Relaxed structures from a DFT study of AlH2Br adsorbed on Al/Sc-terminated Al3Sc(111)

They can include metastable forms and reference structures, such as a clean host or a free molecule. Learned potentials proposed many of the starting structures, and made any amorphous part.

A slab (Al49BrH2Sc16), relaxed in rev-vdW-DF2 with the first 32 atoms held:
68
Lattice="11.5808 0 0 -5.7904 10.0292 0 0 0 25" pbc="T T F"
Sc 0 0 6
Al 2.895 0 6
Sc 5.79 0 6
Al 8.686 0 6
Al -1.448 2.507 6
Al 1.448 2.507 6
Al 4.343 2.507 6
Al 7.238 2.507 6
Sc -2.895 5.015 6
Al 0 5.015 6
Sc 2.895 5.015 6
Al 5.79 5.015 6
Al -4.343 7.522 6
Al -1.448 7.522 6
Al 1.448 7.522 6
Al 4.343 7.522 6
Al 1.448 0.836 8.364
Al 4.343 0.836 8.364
Al 7.238 0.836 8.364
Al 10.133 0.836 8.364
Sc 0 3.343 8.364
Al 2.895 3.343 8.364
Sc 5.79 3.343 8.364
Al 8.686 3.343 8.364
Al -1.448 5.85 8.364
Al 1.448 5.85 8.364
Al 4.343 5.85 8.364
Al 7.238 5.85 8.364
Sc -2.895 8.358 8.364
Al 0 8.358 8.364
Sc 2.895 8.358 8.364
Al 5.79 8.358 8.364
Sc 2.9 1.673 10.712
Al 5.784 1.691 10.747
Al -1.427 4.186 10.749
Sc 0.001 6.702 10.734
Sc 5.795 6.673 10.704
Al 1.441 9.189 10.728
Al 0.019 1.674 10.753
Sc 8.698 1.668 10.77
Al 7.2 4.147 10.786
Al 1.409 4.162 10.768
Al 4.364 4.157 10.753
Al -2.899 6.713 10.757
Al 2.895 6.714 10.76
Al -4.341 9.188 10.784
Al -1.495 9.176 10.761
Al 4.32 9.176 10.803
Sc 2.893 5.007 13.043
Sc -0.031 10.027 13.038
Al -1.383 2.639 13.11
Sc -2.898 5.032 13.082
Sc 11.547 0.019 13.178
Al 1.458 2.534 13.21
Al 4.348 2.527 13.231
Al 7.17 2.489 13.237
Al 5.754 4.99 13.224
Al 4.327 7.456 13.171
Al -4.331 7.565 13.198
Al -1.476 7.56 13.241
Al -2.911 10.014 13.244
Al 2.788 10.002 13.192
Al 0.026 5.039 13.259
Al 1.475 7.56 13.264
H -2.925 5.186 15.087
Al 8.594 3.526 15.318
Br 10.082 0.369 15.378
H 8.554 3.045 16.828

A slab (Al49BrH2Sc16), relaxed in rev-vdW-DF2 with the first 32 atoms held:
68
Lattice="11.5808 0 0 -5.7904 10.0292 0 0 0 25" pbc="T T F"
Sc 0 0 6
Al 2.895 0 6
Sc 5.79 0 6
Al 8.686 0 6
Al -1.448 2.507 6
Al 1.448 2.507 6
Al 4.343 2.507 6
Al 7.238 2.507 6
Sc -2.895 5.015 6
Al 0 5.015 6
Sc 2.895 5.015 6
Al 5.79 5.015 6
Al -4.343 7.522 6
Al -1.448 7.522 6
Al 1.448 7.522 6
Al 4.343 7.522 6
Al 1.448 0.836 8.364
Al 4.343 0.836 8.364
Al 7.238 0.836 8.364
Al 10.133 0.836 8.364
Sc 0 3.343 8.364
Al 2.895 3.343 8.364
Sc 5.79 3.343 8.364
Al 8.686 3.343 8.364
Al -1.448 5.85 8.364
Al 1.448 5.85 8.364
Al 4.343 5.85 8.364
Al 7.238 5.85 8.364
Sc -2.895 8.358 8.364
Al 0 8.358 8.364
Sc 2.895 8.358 8.364
Al 5.79 8.358 8.364
Sc 2.892 1.671 10.72
Sc 8.682 1.675 10.726
Al 1.441 4.165 10.738
Sc 0.004 6.695 10.704
Sc 5.785 6.689 10.711
Al -1.475 9.191 10.744
Al 0.006 1.694 10.76
Al 5.774 1.698 10.752
Al -1.418 4.171 10.811
Al 4.37 4.165 10.764
Al 7.223 4.18 10.792
Al -2.893 6.705 10.795
Al 2.895 6.722 10.766
Al -4.319 9.172 10.773
Al 1.466 9.185 10.766
Al 4.31 9.178 10.767
Sc 2.886 5.012 13.051
Sc -0.021 10.018 13.059
Sc 5.783 10.024 13.059
Al -1.385 2.481 13.217
Al 4.342 2.526 13.232
Al 7.136 2.479 13.168
Sc -2.871 5.018 13.183
Al 0.063 4.968 13.187
Al 5.748 5.013 13.236
Al 1.444 7.531 13.228
Al -4.351 7.551 13.233
Al -1.488 7.597 13.201
Al 2.877 10.019 13.239
Al 1.445 2.5 13.251
Al 4.309 7.529 13.26
Al -2.921 10.011 13.26
H -1.286 5.93 14.046
H 8.523 4.955 15.216
Al 8.591 3.277 15.262
Br 8.529 2.361 17.337

A slab (Al49BrH2Sc16), relaxed in rev-vdW-DF2 with the first 32 atoms held:
68
Lattice="11.5808 0 0 -5.7904 10.0292 0 0 0 25" pbc="T T F"
Sc 0 0 6
Al 2.895 0 6
Sc 5.79 0 6
Al 8.686 0 6
Al -1.448 2.507 6
Al 1.448 2.507 6
Al 4.343 2.507 6
Al 7.238 2.507 6
Sc -2.895 5.015 6
Al 0 5.015 6
Sc 2.895 5.015 6
Al 5.79 5.015 6
Al -4.343 7.522 6
Al -1.448 7.522 6
Al 1.448 7.522 6
Al 4.343 7.522 6
Al 1.448 0.836 8.364
Al 4.343 0.836 8.364
Al 7.238 0.836 8.364
Al 10.133 0.836 8.364
Sc 0 3.343 8.364
Al 2.895 3.343 8.364
Sc 5.79 3.343 8.364
Al 8.686 3.343 8.364
Al -1.448 5.85 8.364
Al 1.448 5.85 8.364
Al 4.343 5.85 8.364
Al 7.238 5.85 8.364
Sc -2.895 8.358 8.364
Al 0 8.358 8.364
Sc 2.895 8.358 8.364
Al 5.79 8.358 8.364
Al -0.023 1.69 10.742
Al 5.794 1.691 10.746
Sc 8.68 1.674 10.724
Al 1.425 4.188 10.75
Sc 0 6.692 10.722
Sc 5.792 6.696 10.72
Sc 2.869 1.685 10.782
Al -1.421 4.166 10.767
Al 4.366 4.171 10.778
Al 7.21 4.168 10.774
Al -2.895 6.73 10.773
Al 2.901 6.719 10.763
Al -4.324 9.184 10.755
Al -1.477 9.187 10.766
Al 1.47 9.181 10.762
Al 4.309 9.175 10.762
Sc 5.79 10.019 13.04
Sc 5.801 0.003 13.069
Sc -2.883 5.019 13.054
Sc 2.913 5.026 13.087
Al -1.428 2.513 13.218
Al 4.432 2.538 13.155
Al 7.24 2.525 13.245
Al -0.002 4.986 13.189
Al 5.824 5.026 13.249
Al 1.478 7.563 13.225
Al -2.884 9.975 13.196
Al 2.894 10.003 13.242
Al -4.31 7.541 13.254
Al -1.449 7.528 13.264
Al 4.335 7.54 13.255
Al 1.381 2.5 13.356
H 1.735 2.349 15.121
H 2.693 4.949 15.125
Al 3.142 3.353 15.331
Br 4.082 2.837 17.34

A slab (Al49BrH2Sc16), relaxed in rev-vdW-DF2 with the first 32 atoms held:
68
Lattice="11.5808 0 0 -5.7904 10.0292 0 0 0 25" pbc="T T F"
Sc 0 0 6
Al 2.895 0 6
Sc 5.79 0 6
Al 8.686 0 6
Al -1.448 2.507 6
Al 1.448 2.507 6
Al 4.343 2.507 6
Al 7.238 2.507 6
Sc -2.895 5.015 6
Al 0 5.015 6
Sc 2.895 5.015 6
Al 5.79 5.015 6
Al -4.343 7.522 6
Al -1.448 7.522 6
Al 1.448 7.522 6
Al 4.343 7.522 6
Al 1.448 0.836 8.364
Al 4.343 0.836 8.364
Al 7.238 0.836 8.364
Al 10.133 0.836 8.364
Sc 0 3.343 8.364
Al 2.895 3.343 8.364
Sc 5.79 3.343 8.364
Al 8.686 3.343 8.364
Al -1.448 5.85 8.364
Al 1.448 5.85 8.364
Al 4.343 5.85 8.364
Al 7.238 5.85 8.364
Sc -2.895 8.358 8.364
Al 0 8.358 8.364
Sc 2.895 8.358 8.364
Al 5.79 8.358 8.364
Al 0.009 1.684 10.746
Sc 2.89 1.668 10.721
Al -1.436 4.192 10.735
Sc -0.004 6.69 10.727
Sc 5.791 6.683 10.718
Al 1.453 9.184 10.746
Al 5.79 1.704 10.77
Sc 8.701 1.69 10.778
Al 1.411 4.16 10.771
Al 4.369 4.16 10.769
Al 7.207 4.165 10.758
Al -2.903 6.726 10.763
Al 2.892 6.713 10.772
Al -4.328 9.175 10.758
Al -1.483 9.18 10.768
Al 4.312 9.178 10.777
Sc 8.669 5.019 13.041
Sc 2.888 5.001 13.057
Sc -0.011 10.018 13.067
Sc 5.784 10.009 13.085
Al 1.425 2.519 13.197
Al 7.179 2.517 13.201
Al -0.018 4.994 13.221
Al 5.774 4.976 13.248
Al -4.321 7.529 13.238
Al 1.462 7.52 13.243
Al 2.862 9.938 13.158
Al -2.891 9.982 13.227
Al 4.349 2.514 13.257
Al -1.421 2.57 13.317
Al -1.47 7.524 13.263
Al 4.331 7.476 13.255
H 0.032 0.231 15.12
H 9.845 2.362 15.079
Al 10.006 0.64 15.322
Br 9.121 0.143 17.36

A slab (Al49BrH2Sc16), relaxed in rev-vdW-DF2 with the first 32 atoms held:
68
Lattice="11.5808 0 0 -5.7904 10.0292 0 0 0 25" pbc="T T F"
Sc 0 0 6
Al 2.895 0 6
Sc 5.79 0 6
Al 8.686 0 6
Al -1.448 2.507 6
Al 1.448 2.507 6
Al 4.343 2.507 6
Al 7.238 2.507 6
Sc -2.895 5.015 6
Al 0 5.015 6
Sc 2.895 5.015 6
Al 5.79 5.015 6
Al -4.343 7.522 6
Al -1.448 7.522 6
Al 1.448 7.522 6
Al 4.343 7.522 6
Al 1.448 0.836 8.364
Al 4.343 0.836 8.364
Al 7.238 0.836 8.364
Al 10.133 0.836 8.364
Sc 0 3.343 8.364
Al 2.895 3.343 8.364
Sc 5.79 3.343 8.364
Al 8.686 3.343 8.364
Al -1.448 5.85 8.364
Al 1.448 5.85 8.364
Al 4.343 5.85 8.364
Al 7.238 5.85 8.364
Sc -2.895 8.358 8.364
Al 0 8.358 8.364
Sc 2.895 8.358 8.364
Al 5.79 8.358 8.364
Sc 2.901 1.687 10.709
Sc 8.689 1.678 10.72
Al 4.362 4.169 10.749
Al -2.89 6.711 10.748
Sc -0.006 6.692 10.714
Al 2.872 6.708 10.741
Al 0.009 1.69 10.784
Al 5.793 1.72 10.774
Al -1.424 4.172 10.758
Al 1.413 4.164 10.762
Al 7.213 4.17 10.762
Sc 5.767 6.693 10.769
Al -4.334 9.198 10.798
Al -1.48 9.185 10.776
Al 1.476 9.178 10.766
Al 4.337 9.21 10.764
Sc 2.903 5.011 13.041
Sc 5.802 0.009 13.052
Sc -2.887 5.029 13.068
Sc 0.017 0.027 13.216
Al 2.947 0.014 13.208
Al -1.422 2.592 13.175
Al 1.453 2.556 13.21
Al 5.809 4.947 13.167
Al 0.004 5.006 13.247
Al -1.441 7.543 13.24
Al 1.458 7.528 13.216
Al -4.26 7.575 13.157
Al 2.865 9.993 13.158
Al 4.375 2.53 13.257
Al 7.247 2.514 13.276
Al 4.278 7.538 13.277
H 4.504 7.191 15.043
Al 6.028 7.905 15.439
Br 11.293 0.186 15.959
H 6.644 7.213 16.729
